Relaxed surfaces of DySc2K3O6 (I-42d)

Miller indices refer to the conventional cell with roughly a = 5.7 Å, c = 28.0 Å. A slab's termination, or an adsorbate's site, needn't be the most stable one. Unless it was free, the lattice is the bulk crystal's, which may come from another functional.

A (105) slab (6 Dy, 18 K, 36 O and 12 Sc atoms), relaxed in r2SCAN with the first 27 atoms held:
72
Lattice="5.8445 0 0 -2.9222 19.722 0 0 0 27.0775" pbc="T T F"
Dy 2.922 6.732 11.446
O -1.461 11.766 11.353
K 2.922 3.023 11.706
O 4.975 1.261 11.937
K 0 19.22 12.169
Dy 0 15.511 12.428
O 1.461 10.477 12.521
O 0.882 13.579 12.561
Sc 0 11.817 12.704
O 1.521 16.97 12.723
K 0 8.277 13.15
K 0 4.567 13.409
O 2.04 6.41 13.356
Sc 0 0.873 13.685
O 1.401 2.251 13.891
O -1.521 15.662 13.909
O -2.052 18.818 13.9
Sc 2.922 17.04 14.115
O -0.882 11.503 14.443
K 2.922 13.346 14.391
K 2.922 9.636 14.65
O 4.444 0.944 15.076
Sc 2.922 6.097 15.096
O 3.805 4.335 15.238
O 4.383 7.436 15.279
Dy 2.922 2.402 15.372
K 0 18.415 15.631
K 2.785 8.062 8.248
Dy 2.774 0.257 8.464
K 2.889 4.281 8.513
O 4.548 6.217 8.522
O 0.673 18.102 8.75
O 4.102 1.722 8.962
O 1.313 14.91 9.14
Sc 0.062 16.237 9.053
K 0.429 12.388 9.336
O 2.088 10.397 9.393
K -0.048 8.857 9.686
O 1.25 0.367 9.821
O 0.719 3.512 9.82
Sc -0.164 5.395 9.829
O 1.35 6.66 10.023
Sc -0.134 1.792 10.15
K 2.826 17.881 10.547
O -1.048 16.1 10.621
K 2.999 14.043 10.881
Sc 2.922 10.382 11.13
O 4.386 5.168 11.326
O 3.851 8.643 11.38
O 2.066 16.791 15.89
K 0.067 14.863 16.118
Dy -0.144 11.053 16.385
O 1.541 6.083 16.509
O 0.869 9.223 16.454
Sc 0.001 7.393 16.673
O 1.293 12.602 16.758
K 0.048 3.919 17.012
K 5.797 0.003 17.213
O 1.906 1.756 17.185
O 3.699 14.316 17.311
Sc 3.002 16.153 17.497
O 3.947 11.158 17.661
Sc 2.846 12.691 17.837
O -1.264 17.322 17.769
K 2.966 8.681 18.048
O -0.916 7.036 18.28
K 3.198 5.274 18.53
Sc 3.024 1.547 18.749
O 4.293 2.839 18.689
O 1.688 16.221 18.956
O 0.773 19.419 19.042
Dy 0.121 17.491 19.287

A (001) slab (2 Dy, 6 K, 12 O and 4 Sc atoms), relaxed in r2SCAN with the first 10 atoms held:
24
Lattice="5.8445 0 0 0 5.8445 0 0 0 28.8066" pbc="T T F"
O 4.323 2.04 12.006
O 1.521 3.805 12.006
K 2.922 0 13.204
Dy 0 2.922 13.204
O 0.882 1.401 14.403
O 4.962 4.444 14.403
Sc 0 0 15.481
K 2.922 2.922 15.504
O 4.383 0.87 16.516
O 1.461 4.975 16.516
O 0.93 5.038 8.383
K 5.814 2.813 8.804
Sc 2.565 5.659 8.872
O 2.167 1.484 9.802
O 3.715 4.363 9.82
K 5.756 5.758 10.843
Sc 2.921 2.924 10.924
Sc 2.932 5.817 17.538
K 5.838 2.971 17.645
O 3.71 4.362 18.608
O 2.198 1.367 18.714
K 5.837 0.027 19.525
Dy 2.702 3.018 19.881
O 0.858 3.654 20.211

A (001) slab (2 Dy, 6 K, 12 O and 4 Sc atoms), relaxed in r2SCAN:
24
Lattice="5.8445 0 0 0 5.8445 0 0 0 28.8066" pbc="T T F"
O 2.006 1.081 8.533
Sc 2.792 2.67 8.925
K 5.73 5.823 8.927
O 4.442 2.19 9.834
O 1.637 3.847 9.982
K 2.872 0.062 11.086
Dy 0.076 2.982 11.13
O 4.989 4.549 12.235
O 0.93 1.488 12.384
Sc 0.015 0.059 13.388
K 2.953 2.987 13.39
O 4.383 0.928 14.403
O 1.461 4.975 14.403
Sc 2.907 0.059 15.419
K 5.814 2.987 15.416
O 1.993 1.488 16.423
O 3.778 4.549 16.571
K 0.051 0.062 17.72
Dy 2.847 2.982 17.676
O 1.286 3.847 18.825
O 4.324 2.19 18.973
Sc 0.13 2.67 19.882
K 3.036 5.823 19.88
O 0.916 1.081 20.273
